Relaxed structures: P63/mmc Tm(0001) on Fm-3m MgO(100)

5 cells of Tm(0001) on 6 of MgO(100), with [1-100] along [011]; the film is strained by +0.1% and −3.7% in the plane and +1.6% along its normal. The learned potential PET-MAD placed the film on the substrate, for up to three pairs of terminations. DFT then relaxed up to 6 Å on each side of the interface, with the rest of the substrate held and the rest of the film rigid, and the same atoms of each slab alone.

The interface (Mg54O54Tm25), relaxed in r2SCAN+rVV10:
133
Lattice="-5.9181 0 0 -2.9591 -8.8772 0 0 0 44.8" pbc="T T F"
O -7.4 -7.398 6.8
O -4.441 -7.398 6.8
Mg -5.921 -5.918 6.816
Mg -2.962 -5.918 6.816
O -4.441 -4.439 6.8
O -1.482 -4.439 6.8
Mg -5.921 -2.959 6.816
Mg -2.962 -2.959 6.816
O -4.441 -1.48 6.8
O -1.482 -1.48 6.8
Mg -2.962 0 6.816
Mg -0.003 0 6.816
Mg -7.4 -7.398 8.904
Mg -4.441 -7.398 8.904
O -5.921 -5.919 8.923
O -2.962 -5.919 8.923
Mg -4.441 -4.439 8.904
Mg -1.482 -4.439 8.904
O -5.921 -2.96 8.923
O -2.962 -2.96 8.923
Mg -4.441 -1.48 8.904
Mg -1.482 -1.48 8.904
O -2.962 -0.001 8.923
O -0.003 -0.001 8.923
O -7.399 -7.398 11.016
O -4.44 -7.398 11.016
Mg -5.92 -5.918 10.999
Mg -2.961 -5.918 10.999
O -4.44 -4.439 11.016
O -1.481 -4.439 11.016
Mg -5.92 -2.959 10.999
Mg -2.961 -2.959 10.999
O -4.44 -1.48 11.016
O -1.481 -1.48 11.016
Mg -2.961 0 10.999
Mg -0.002 0 10.999
Mg -7.398 -7.398 13.099
Mg -4.439 -7.398 13.099
O -5.918 -5.918 13.099
O -2.959 -5.918 13.099
Mg -4.439 -4.439 13.099
Mg -1.48 -4.439 13.099
O -5.918 -2.959 13.099
O -2.959 -2.959 13.099
Mg -4.439 -1.48 13.099
Mg -1.48 -1.48 13.099
O -2.959 0 13.099
O 0 0 13.099
O -7.398 -7.398 15.191
O -4.439 -7.398 15.191
Mg -5.918 -5.918 15.191
Mg -2.959 -5.918 15.191
O -4.439 -4.439 15.191
O -1.48 -4.439 15.191
Mg -5.918 -2.959 15.191
Mg -2.959 -2.959 15.191
O -4.439 -1.48 15.191
O -1.48 -1.48 15.191
Mg -2.959 0 15.191
Mg 0 0 15.191
Mg -7.398 -7.398 17.284
Mg -4.439 -7.398 17.284
O -5.918 -5.918 17.284
O -2.959 -5.918 17.284
Mg -4.439 -4.439 17.284
Mg -1.48 -4.439 17.284
O -5.918 -2.959 17.284
O -2.959 -2.959 17.284
Mg -4.439 -1.48 17.284
Mg -1.48 -1.48 17.284
O -2.959 0 17.284
O 0 0 17.284
Mg -5.913 -8.873 19.386
Mg -2.965 -8.873 19.386
O -7.399 -7.398 19.398
O -4.439 -7.398 19.386
Mg -5.913 -5.923 19.385
Mg -2.965 -5.922 19.386
O -7.398 -4.447 19.384
O -4.439 -4.437 19.382
Mg -5.918 -2.959 19.377
Mg -2.959 -2.959 19.377
O -4.439 -1.471 19.386
O -1.48 -1.48 19.382
Mg -7.401 -7.397 21.497
Mg -4.438 -7.397 21.514
O -5.892 -5.918 21.498
O -2.987 -5.917 21.503
Mg -7.398 -4.452 21.466
Mg -4.439 -4.444 21.476
O -5.92 -2.957 21.465
O -2.958 -2.96 21.465
Mg -4.439 -1.467 21.47
Mg -1.481 -1.473 21.474
O -2.932 -0.001 21.503
O -0.029 -0.002 21.507
O -7.396 -7.396 23.515
O -1.474 -4.424 23.49
Mg -5.917 -2.959 23.523
Mg -2.96 -2.969 23.523
O -4.435 -1.498 23.495
Mg -5.974 -5.901 23.628
Mg -2.906 -5.9 23.65
Mg -3.02 -0.012 23.637
O -4.447 -4.387 23.729
O -1.488 -1.532 23.746
Mg -5.862 -0.013 23.651
O -4.447 -7.393 23.773
Tm -4.442 -7.384 26.061
Tm -4.439 -4.043 26.098
Tm -1.492 -1.832 26.067
Tm -7.442 -5.48 26.664
Tm -4.484 -0.331 26.686
Tm -2.558 -3.737 29.142
Tm -5.519 -2.12 29.123
Tm -2.534 -7.36 29.181
Tm -5.435 -5.619 29.15
Tm -2.47 -0.254 29.162
Tm -4.515 -7.367 31.895
Tm -7.474 -5.592 31.895
Tm -4.515 -3.816 31.895
Tm -1.556 -2.041 31.895
Tm -4.515 -0.266 31.895
Tm -2.488 -7.368 34.841
Tm -5.447 -5.593 34.841
Tm -2.488 -3.817 34.841
Tm -5.447 -2.042 34.841
Tm -2.488 -0.267 34.841
Tm -4.521 -7.381 37.669
Tm -7.479 -5.605 37.669
Tm -4.52 -3.83 37.669
Tm -1.561 -2.054 37.669
Tm -4.52 -0.279 37.669

The strained slab of P63/mmc Tm(0001) alone (Tm25), relaxed in r2SCAN+rVV10:
25
Lattice="-5.9181 0 0 -2.9591 -8.8772 0 0 0 25.6" pbc="T T F"
Tm -4.468 -7.318 7.274
Tm -7.426 -5.543 7.278
Tm -4.467 -3.768 7.278
Tm -1.509 -1.991 7.277
Tm -4.468 -0.216 7.268
Tm -8.341 -7.325 10.018
Tm -5.381 -5.549 10.02
Tm -2.422 -3.774 10.021
Tm -5.381 -1.998 10.018
Tm -2.424 -0.223 10.018
Tm -4.444 -7.329 12.808
Tm -7.404 -5.554 12.808
Tm -4.444 -3.778 12.808
Tm -1.485 -2.003 12.808
Tm -4.444 -0.227 12.808
Tm -8.335 -7.33 15.754
Tm -5.376 -5.554 15.754
Tm -2.417 -3.779 15.754
Tm -5.376 -2.004 15.754
Tm -2.417 -0.228 15.754
Tm -4.45 -7.343 18.582
Tm -7.409 -5.567 18.582
Tm -4.45 -3.792 18.582
Tm -1.491 -2.016 18.582
Tm -4.45 -0.241 18.582
